Relaxed structures from a DFT study of Mn on Ti's site at the I2 stacking fault on (0001) in Ti (P63/mmc)

They can include metastable forms and reference structures, such as a clean host or a free molecule. Learned potentials proposed many of the starting structures, and made any amorphous part.

A guest at one site (MnTi119, net moment 2.1 μB), relaxed in r2SCAN:
120
Lattice="8.8077 -5.0851 0 0 10.1703 0 -1.468 -0.8475 23.2781" pbc="T T T"
Ti 5.886 -3.399 2.279
Ti 1.481 -0.856 2.281
Ti 7.341 -0.856 2.287
Ti 4.413 -0.845 2.287
Ti 0.009 1.695 2.282
Ti 2.938 1.687 2.28
Ti 5.887 1.685 2.285
Ti 1.483 4.228 2.286
Ti 4.413 4.24 2.286
Ti 7.343 4.23 2.283
Ti 0.009 6.782 2.28
Ti 2.937 6.771 2.287
Ti 4.409 -2.547 4.587
Ti 7.35 -2.549 4.602
Ti 0.008 -0.006 4.612
Ti 2.942 -0.007 4.602
Ti 5.88 -0.005 4.612
Ti 1.474 2.536 4.603
Ti 4.415 2.539 4.587
Ti 7.347 2.539 4.601
Ti 0.008 5.076 4.587
Ti 2.944 5.08 4.611
Ti 5.882 5.078 4.603
Ti 1.476 7.625 4.603
Ti 5.853 -3.38 6.91
Ti 4.402 -0.861 6.936
Ti 7.358 -0.858 6.936
Ti 1.449 -0.836 6.926
Ti 0.006 1.658 6.926
Ti 2.972 1.705 6.909
Ti 5.878 1.703 6.936
Ti 1.465 4.228 6.936
Ti 4.42 4.224 6.936
Ti 7.375 4.246 6.927
Ti 0.007 6.743 6.91
Ti 2.945 6.786 6.936
Ti 7.35 -2.553 9.258
Ti 4.412 -2.549 9.277
Mn 0.008 -0.005 9.278
Ti 2.94 -0.005 9.258
Ti 5.879 -0.004 9.264
Ti 1.474 2.534 9.257
Ti 4.411 2.537 9.277
Ti 7.349 2.54 9.258
Ti 0.008 5.079 9.277
Ti 2.944 5.08 9.265
Ti 5.883 5.079 9.257
Ti 1.471 7.628 9.257
Ti 7.352 -4.244 11.607
Ti 2.969 -1.713 11.631
Ti 5.9 -1.705 11.608
Ti 1.477 0.843 11.606
Ti 4.399 0.831 11.61
Ti 7.346 0.862 11.608
Ti 0.01 3.413 11.633
Ti 2.927 3.379 11.608
Ti 5.858 3.372 11.631
Ti 1.482 5.948 11.608
Ti 4.428 5.916 11.61
Ti 0.009 8.474 11.609
Ti 5.889 -3.396 13.941
Ti 1.477 -0.849 13.935
Ti 0.011 1.686 13.935
Ti 2.938 1.688 13.942
Ti 7.349 4.235 13.936
Ti 0.01 6.78 13.942
Ti 4.419 -0.855 13.957
Ti 7.346 -0.847 13.957
Ti 5.88 1.688 13.957
Ti 1.481 4.239 13.957
Ti 4.409 4.23 13.956
Ti 2.947 6.773 13.957
Ti 7.351 -4.242 16.28
Ti 2.943 -1.697 16.286
Ti 5.879 -1.701 16.283
Ti 1.475 0.841 16.28
Ti 4.414 0.843 16.28
Ti 7.35 0.844 16.282
Ti 0.011 3.381 16.284
Ti 2.946 3.386 16.283
Ti 5.883 3.386 16.287
Ti 1.475 5.927 16.283
Ti 4.415 5.928 16.28
Ti 0.011 8.471 16.278
Ti 5.88 -3.396 18.596
Ti 1.476 -0.853 18.596
Ti 4.413 -0.851 18.599
Ti 7.351 -0.854 18.595
Ti 0.009 1.691 18.596
Ti 2.945 1.689 18.593
Ti 5.879 1.689 18.598
Ti 1.476 4.232 18.599
Ti 4.413 4.234 18.598
Ti 7.351 4.232 18.594
Ti 0.009 6.777 18.596
Ti 2.946 6.775 18.595
Ti 7.348 -4.246 20.92
Ti 2.945 -1.704 20.922
Ti 5.884 -1.699 20.92
Ti 1.48 0.844 20.918
Ti 4.41 0.844 20.922
Ti 7.349 0.839 20.919
Ti 0.006 3.387 20.923
Ti 2.944 3.381 20.921
Ti 5.884 3.387 20.921
Ti 1.48 5.929 20.92
Ti 4.41 5.929 20.92
Ti 0.006 8.472 20.921
Ti 5.881 -3.395 23.235
Ti 1.478 -0.852 23.236
Ti 4.413 -0.854 23.238
Ti 0.009 1.689 23.235
Ti 2.944 1.69 23.242
Ti 5.881 1.69 23.236
Ti -1.46 4.232 23.242
Ti 1.477 4.234 23.239
Ti 4.413 4.231 23.235
Ti 0.009 6.774 23.235
Ti 2.943 6.775 23.242
Ti -1.46 9.318 23.245

A guest at one site (MnTi119, net moment 3.3 μB), relaxed in r2SCAN:
120
Lattice="8.8077 -5.0851 0 0 10.1703 0 -1.468 -0.8475 23.2781" pbc="T T T"
Ti 5.871 -3.374 2.291
Ti 1.472 -0.828 2.286
Ti 4.398 -0.828 2.285
Ti 7.342 -0.833 2.273
Ti 0.006 1.714 2.286
Ti 2.935 1.711 2.309
Ti 5.865 1.714 2.285
Ti 1.468 4.247 2.286
Ti 4.403 4.247 2.285
Ti 7.336 4.252 2.273
Ti 0 6.796 2.291
Ti 2.936 6.8 2.273
Ti 4.401 -2.519 4.596
Ti 7.347 -2.528 4.596
Ti -0.031 -0.001 4.58
Ti 2.935 0.039 4.618
Ti 5.9 -0.001 4.58
Ti 1.487 2.547 4.619
Ti 4.383 2.547 4.619
Ti 7.331 2.557 4.595
Ti 0.004 5.095 4.596
Ti 2.935 5.135 4.579
Ti 5.865 5.095 4.596
Ti 1.469 7.651 4.596
Ti 5.87 -3.374 6.929
Ti 1.432 -0.81 6.918
Ti 4.437 -0.811 6.918
Ti 7.368 -0.849 6.933
Ti -0.001 1.67 6.918
Mn 2.935 1.71 6.939
Ti 5.869 1.67 6.918
Ti 7.308 4.236 6.933
Ti 1.502 4.273 6.918
Ti 4.366 4.273 6.918
Ti -0.002 6.796 6.929
Ti 2.935 6.83 6.933
Ti 2.934 0.016 9.222
Ti 1.467 2.557 9.222
Ti 4.402 2.558 9.222
Ti 4.41 -2.509 9.267
Ti 7.348 -2.542 9.267
Ti -0.034 -0.003 9.274
Ti 5.902 -0.004 9.274
Ti 7.326 2.543 9.267
Ti 0.017 5.099 9.267
Ti 2.934 5.139 9.274
Ti 5.851 5.098 9.267
Ti 1.459 7.66 9.267
Ti 7.333 -4.222 11.622
Ti 2.936 -1.668 11.593
Ti 5.876 -1.683 11.625
Ti 1.47 0.865 11.588
Ti 4.403 0.865 11.588
Ti 7.347 0.863 11.623
Ti 0.009 3.402 11.593
Ti 2.936 3.405 11.588
Ti 5.863 3.402 11.595
Ti 1.466 5.956 11.625
Ti 4.407 5.956 11.623
Ti -0.004 8.487 11.622
Ti 1.469 -0.828 13.944
Ti 4.402 -0.826 13.943
Ti 0.003 1.711 13.943
Ti 2.938 1.713 13.934
Ti 5.868 1.708 13.944
Ti 1.472 4.25 13.943
Ti 4.399 4.253 13.943
Ti 5.873 -3.375 13.96
Ti 7.349 -0.834 13.951
Ti 7.334 4.251 13.95
Ti -0.001 6.798 13.96
Ti 2.938 6.806 13.951
Ti 7.343 -4.221 16.282
Ti 2.936 -1.678 16.278
Ti 5.871 -1.676 16.28
Ti 1.47 0.865 16.275
Ti 4.402 0.865 16.278
Ti 7.338 0.864 16.283
Ti 0.001 3.406 16.278
Ti 2.937 3.404 16.278
Ti 5.872 3.407 16.275
Ti 1.469 5.948 16.28
Ti 4.403 5.947 16.283
Ti 0.001 8.494 16.282
Ti 5.872 -3.371 18.596
Ti 1.468 -0.828 18.594
Ti 4.406 -0.831 18.593
Ti 7.338 -0.833 18.596
Ti 0.003 1.71 18.594
Ti 2.934 1.71 18.595
Ti 5.871 1.713 18.594
Ti 1.469 4.256 18.593
Ti 4.405 4.252 18.594
Ti 7.337 4.253 18.594
Ti 0.002 6.795 18.597
Ti 2.934 6.796 18.596
Ti 7.34 -4.221 20.918
Ti 2.935 -1.678 20.917
Ti 5.871 -1.679 20.922
Ti 1.468 0.864 20.925
Ti 4.403 0.865 20.918
Ti 7.339 0.864 20.92
Ti 0 3.406 20.917
Ti 2.936 3.406 20.918
Ti 5.872 3.406 20.921
Ti 1.468 5.948 20.922
Ti 4.404 5.949 20.92
Ti 0.001 8.492 20.918
Ti 2.94 -3.37 23.237
Ti 5.872 -3.379 23.238
Ti -1.464 -0.829 23.234
Ti 1.468 -0.832 23.24
Ti 4.4 -0.829 23.234
Ti -0.001 1.712 23.24
Ti 2.937 1.712 23.241
Ti 5.871 1.706 23.237
Ti 1.468 4.249 23.235
Ti -1.463 4.256 23.237
Ti 4.399 4.256 23.237
Ti -0.005 6.8 23.238

A guest at one site (MnTi119, net moment 3.4 μB), relaxed in r2SCAN:
120
Lattice="8.8077 -5.0851 0 0 10.1703 0 -1.468 -0.8475 23.2781" pbc="T T T"
Ti 5.862 -3.369 2.26
Ti 7.351 -0.853 2.279
Ti 1.465 -0.831 2.293
Ti 4.406 -0.832 2.277
Ti 0.013 1.684 2.293
Ti 2.971 1.716 2.262
Ti 5.897 1.708 2.276
Ti 1.483 4.232 2.277
Ti 4.428 4.254 2.276
Ti 7.369 4.255 2.295
Ti 0.013 6.762 2.26
Ti 2.936 6.793 2.279
Ti 7.327 -2.56 4.589
Ti 4.395 -2.522 4.587
Mn 0.013 0.008 4.594
Ti 2.94 0.041 4.589
Ti 5.883 0.008 4.589
Ti 1.505 2.526 4.589
Ti 7.386 2.539 4.589
Ti 4.44 2.563 4.587
Ti 0.013 5.068 4.587
Ti 2.949 5.091 4.589
Ti 5.892 5.127 4.589
Ti 1.446 7.625 4.589
Ti 5.859 -3.369 6.931
Ti 7.353 -0.85 6.917
Ti 1.464 -0.831 6.901
Ti 4.407 -0.837 6.917
Ti 0.012 1.684 6.901
Ti 2.974 1.717 6.93
Ti 5.892 1.708 6.917
Ti 1.479 4.235 6.917
Ti 4.425 4.249 6.917
Ti 7.367 4.254 6.901
Ti 0.012 6.758 6.931
Ti 2.94 6.793 6.917
Ti 0.012 0.007 9.222
Ti 5.884 0.007 9.246
Ti 2.948 5.092 9.246
Ti 4.414 -2.535 9.262
Ti 7.356 -2.537 9.255
Ti 2.944 0.004 9.255
Ti 1.476 2.548 9.255
Ti 4.417 2.55 9.262
Ti 7.352 2.555 9.255
Ti 0.011 5.09 9.262
Ti 5.888 5.09 9.255
Ti 1.481 7.64 9.255
Ti 7.353 -4.23 11.602
Ti 2.949 -1.686 11.608
Ti 5.886 -1.685 11.602
Ti 1.482 0.856 11.601
Ti 4.419 0.855 11.604
Ti 7.352 0.855 11.603
Ti 0.014 3.398 11.608
Ti 2.95 3.399 11.604
Ti 5.886 3.399 11.608
Ti 1.483 5.94 11.602
Ti 4.416 5.94 11.603
Ti 0.013 8.483 11.602
Ti 5.887 -3.381 13.941
Ti 1.481 -0.837 13.942
Ti 4.42 -0.84 13.944
Ti 7.352 -0.839 13.943
Ti 0.015 1.702 13.942
Ti 2.948 1.702 13.941
Ti 5.885 1.704 13.943
Ti 1.482 4.248 13.944
Ti 4.418 4.245 13.943
Ti 7.353 4.246 13.942
Ti 0.015 6.789 13.941
Ti 2.949 6.787 13.943
Ti 7.353 -4.23 16.275
Ti 2.949 -1.687 16.276
Ti 5.885 -1.687 16.277
Ti 1.481 0.856 16.276
Ti 4.417 0.856 16.275
Ti 7.353 0.856 16.273
Ti 0.013 3.398 16.276
Ti 2.949 3.398 16.275
Ti 5.886 3.398 16.278
Ti 1.481 5.941 16.277
Ti 4.417 5.941 16.273
Ti 0.013 8.483 16.275
Ti 5.885 -3.384 18.59
Ti 1.481 -0.842 18.59
Ti 4.415 -0.839 18.592
Ti 7.354 -0.839 18.59
Ti 0.011 1.704 18.59
Ti 2.95 1.704 18.59
Ti 5.884 1.701 18.59
Ti 1.481 4.244 18.592
Ti 4.415 4.246 18.59
Ti 7.354 4.246 18.594
Ti 0.011 6.789 18.59
Ti 2.951 6.789 18.59
Ti 7.353 -4.232 20.918
Ti 2.949 -1.686 20.917
Ti 5.884 -1.689 20.914
Ti 1.481 0.855 20.91
Ti 4.418 0.855 20.917
Ti 7.353 0.856 20.912
Ti 0.014 3.397 20.917
Ti 2.949 3.399 20.917
Ti 5.887 3.399 20.916
Ti 1.479 5.94 20.914
Ti 4.417 5.94 20.912
Ti 0.011 8.484 20.918
Ti 2.945 -3.382 23.227
Ti 5.891 -3.384 23.232
Ti 1.475 -0.841 23.233
Ti 4.419 -0.841 23.239
Ti 0.009 1.698 23.233
Ti 2.949 1.703 23.228
Ti 5.885 1.712 23.233
Ti -1.457 4.242 23.227
Ti 1.481 4.247 23.239
Ti 4.425 4.241 23.233
Ti 0.014 6.794 23.232
Ti -1.456 -0.841 23.266

A guest at one site (MnTi119, net moment 3.5 μB), relaxed in r2SCAN:
120
Lattice="8.8077 -5.0851 0 0 10.1703 0 -1.468 -0.8475 23.2781" pbc="T T T"
Ti 5.869 -3.375 2.279
Ti 1.441 -0.806 2.279
Ti 4.428 -0.807 2.279
Ti 7.358 -0.84 2.278
Ti 0.01 1.677 2.279
Mn 2.935 1.712 2.277
Ti 5.858 1.677 2.279
Ti 7.318 4.244 2.278
Ti 1.5 4.261 2.279
Ti 4.369 4.261 2.279
Ti 0.001 6.795 2.279
Ti 2.935 6.821 2.278
Ti 4.403 -2.513 4.591
Ti 7.349 -2.533 4.588
Ti -0.025 0.003 4.606
Ti 2.934 0.034 4.573
Ti 5.892 0.003 4.606
Ti 1.482 2.549 4.576
Ti 4.386 2.55 4.576
Ti 7.327 2.552 4.588
Ti 0.01 5.096 4.591
Ti 2.934 5.128 4.604
Ti 5.858 5.095 4.591
Ti 1.466 7.657 4.591
Ti 5.872 -3.373 6.914
Ti 1.473 -0.827 6.92
Ti 4.395 -0.827 6.921
Ti 7.339 -0.834 6.925
Ti 0.002 1.715 6.92
Ti 2.934 1.709 6.887
Ti 5.867 1.715 6.92
Ti 1.468 4.249 6.921
Ti 4.4 4.249 6.921
Ti 7.335 4.25 6.925
Ti -0.004 6.798 6.914
Ti 2.934 6.796 6.925
Ti 4.404 -2.527 9.258
Ti 7.336 -2.526 9.26
Ti -0.003 0.016 9.262
Ti 2.934 0.017 9.259
Ti 5.872 0.016 9.263
Ti 1.466 2.559 9.257
Ti 4.402 2.559 9.257
Ti 7.34 2.558 9.26
Ti -0.002 5.104 9.258
Ti 2.934 5.104 9.265
Ti 5.87 5.104 9.258
Ti 1.465 7.643 9.258
Ti 7.34 -4.22 11.609
Ti 2.936 -1.677 11.608
Ti 5.871 -1.677 11.609
Ti 1.468 0.865 11.608
Ti 4.405 0.866 11.608
Ti 7.34 0.865 11.61
Ti 0.001 3.408 11.608
Ti 2.936 3.407 11.609
Ti 5.871 3.407 11.607
Ti 1.467 5.95 11.609
Ti 4.405 5.951 11.61
Ti 0.001 8.493 11.609
Ti 5.872 -3.372 13.95
Ti 1.468 -0.829 13.949
Ti 4.404 -0.83 13.947
Ti 7.34 -0.83 13.949
Ti 0.001 1.713 13.948
Ti 2.936 1.713 13.948
Ti 5.872 1.714 13.949
Ti 1.468 4.256 13.947
Ti 4.405 4.255 13.948
Ti 7.34 4.255 13.947
Ti 0.001 6.798 13.949
Ti 2.936 6.798 13.949
Ti 7.341 -4.22 16.281
Ti 2.936 -1.678 16.28
Ti 5.872 -1.676 16.281
Ti 1.468 0.866 16.285
Ti 4.403 0.865 16.281
Ti 7.341 0.865 16.283
Ti -0.001 3.407 16.281
Ti 2.937 3.407 16.281
Ti 5.872 3.409 16.281
Ti 4.403 5.95 16.283
Ti 1.468 5.951 16.281
Ti -0.001 8.493 16.281
Ti 5.872 -3.374 18.595
Ti 1.468 -0.829 18.596
Ti 4.403 -0.83 18.593
Ti 7.341 -0.829 18.598
Ti 0.001 1.711 18.598
Ti 2.934 1.712 18.598
Ti 5.871 1.711 18.595
Ti 1.467 4.254 18.591
Ti 4.402 4.255 18.597
Ti 7.34 4.255 18.594
Ti -0.002 6.798 18.598
Ti 2.937 6.798 18.598
Ti 7.343 -4.217 20.921
Ti 2.928 -1.674 20.921
Ti 5.873 -1.681 20.916
Ti 4.399 0.868 20.92
Ti 7.338 0.865 20.928
Ti 0.001 3.401 20.92
Ti 2.933 3.402 20.921
Ti 5.869 3.404 20.916
Ti 1.467 5.951 20.916
Ti 4.405 5.95 20.928
Ti 0.006 8.496 20.921
Ti 1.467 0.863 20.952
Ti 2.936 -3.36 23.236
Ti 5.882 -3.381 23.239
Ti 4.424 -0.843 23.22
Ti 5.859 1.703 23.239
Ti -1.456 4.248 23.236
Ti 4.39 4.248 23.236
Ti 7.317 4.241 23.22
Ti 1.467 4.279 23.222
Ti -0.002 6.811 23.236
Ti 1.466 -0.813 23.253
Ti 0.015 1.702 23.251
Ti 2.919 1.702 23.25

A guest at one site (MnTi119, net moment 3.6 μB), relaxed in r2SCAN:
120
Lattice="8.8077 -5.0851 0 0 10.1703 0 -1.468 -0.8475 23.2781" pbc="T T T"
Ti 5.836 -3.369 2.289
Ti 7.325 -0.852 2.275
Ti 1.439 -0.829 2.26
Ti 4.378 -0.832 2.275
Ti -0.014 1.687 2.261
Ti 2.944 1.716 2.291
Ti 5.87 1.71 2.273
Ti 1.455 4.233 2.273
Ti 4.401 4.254 2.275
Ti 7.341 4.254 2.261
Ti -0.014 6.764 2.291
Ti 2.91 6.795 2.275
Ti 4.387 -2.533 4.593
Ti 7.329 -2.538 4.588
Ti -0.014 0.008 4.556
Ti 2.916 0.005 4.588
Ti 5.857 0.009 4.581
Ti 1.449 2.548 4.587
Ti 4.393 2.552 4.593
Ti 7.325 2.556 4.588
Ti -0.014 5.09 4.593
Ti 2.92 5.093 4.581
Ti 5.862 5.092 4.587
Ti 1.453 7.643 4.587
Ti 5.858 -3.382 6.924
Ti 1.452 -0.839 6.919
Ti 4.39 -0.838 6.92
Ti 7.323 -0.84 6.92
Ti -0.014 1.702 6.919
Ti 2.921 1.703 6.923
Ti 5.858 1.702 6.921
Ti 1.454 4.245 6.92
Ti 4.389 4.247 6.92
Ti 7.325 4.246 6.919
Ti -0.014 6.789 6.923
Ti 2.92 6.787 6.92
Ti 4.39 -2.535 9.26
Ti 7.326 -2.534 9.26
Ti -0.015 0.007 9.254
Ti 2.922 0.008 9.26
Ti 5.857 0.007 9.259
Ti 4.388 2.549 9.26
Ti 1.453 2.55 9.26
Ti 7.326 2.551 9.259
Ti -0.015 5.094 9.26
Ti 2.922 5.093 9.258
Ti 5.857 5.093 9.26
Ti 1.453 7.636 9.26
Ti 7.328 -4.23 11.608
Ti 2.924 -1.687 11.61
Ti 5.859 -1.686 11.609
Ti 1.455 0.856 11.607
Ti 4.391 0.856 11.611
Ti 7.327 0.856 11.607
Ti -0.013 3.4 11.612
Ti 2.923 3.399 11.609
Ti 5.859 3.399 11.61
Ti 1.456 5.941 11.609
Ti 4.391 5.941 11.609
Ti -0.014 8.485 11.61
Ti 5.862 -3.381 13.948
Ti 1.456 -0.838 13.948
Ti 7.325 -0.837 13.948
Ti -0.013 1.701 13.948
Ti 2.921 1.705 13.948
Ti 5.861 1.705 13.948
Ti 4.391 4.244 13.948
Ti -0.013 6.788 13.948
Ti 2.922 6.79 13.948
Ti 4.391 -0.84 13.951
Ti 1.457 4.248 13.951
Ti 7.325 4.248 13.951
Ti 7.326 -4.231 16.284
Ti 2.922 -1.685 16.283
Ti 5.858 -1.688 16.283
Ti 1.455 0.856 16.279
Ti 4.392 0.856 16.28
Ti 7.326 0.857 16.279
Ti -0.012 3.398 16.28
Ti 2.923 3.401 16.283
Ti 5.861 3.4 16.284
Ti 1.453 5.941 16.283
Ti 4.391 5.942 16.276
Ti -0.015 8.486 16.282
Ti 5.862 -3.386 18.596
Ti 1.447 -0.842 18.596
Ti 4.39 -0.837 18.603
Ti 7.327 -0.842 18.591
Ti -0.019 1.702 18.596
Ti 2.926 1.705 18.591
Ti 5.857 1.71 18.596
Ti 1.453 4.246 18.604
Ti 4.396 4.246 18.595
Ti 7.328 4.246 18.628
Ti -0.014 6.797 18.596
Ti 2.922 6.789 18.591
Ti 7.326 -4.248 20.934
Ti 2.911 -1.679 20.918
Ti 5.857 -1.699 20.918
Ti 7.326 0.831 20.902
Ti 1.476 0.869 20.902
Ti 4.402 0.862 20.92
Ti -0.013 3.385 20.92
Ti 2.934 3.407 20.919
Ti 5.874 3.409 20.933
Ti 1.442 5.948 20.918
Ti 4.368 5.954 20.904
Ti -0.031 8.493 20.935
Ti 5.835 -3.406 23.232
Ti 7.324 -0.86 23.232
Ti 1.444 -0.805 23.232
Ti 4.389 -0.84 23.233
Ti 0.009 1.676 23.232
Ti 2.94 1.716 23.233
Ti 5.893 1.698 23.232
Ti 1.455 4.248 23.232
Mn 7.325 4.247 23.236
Ti 4.401 4.279 23.232
Ti -0.048 6.781 23.232
Ti 2.901 6.801 23.232
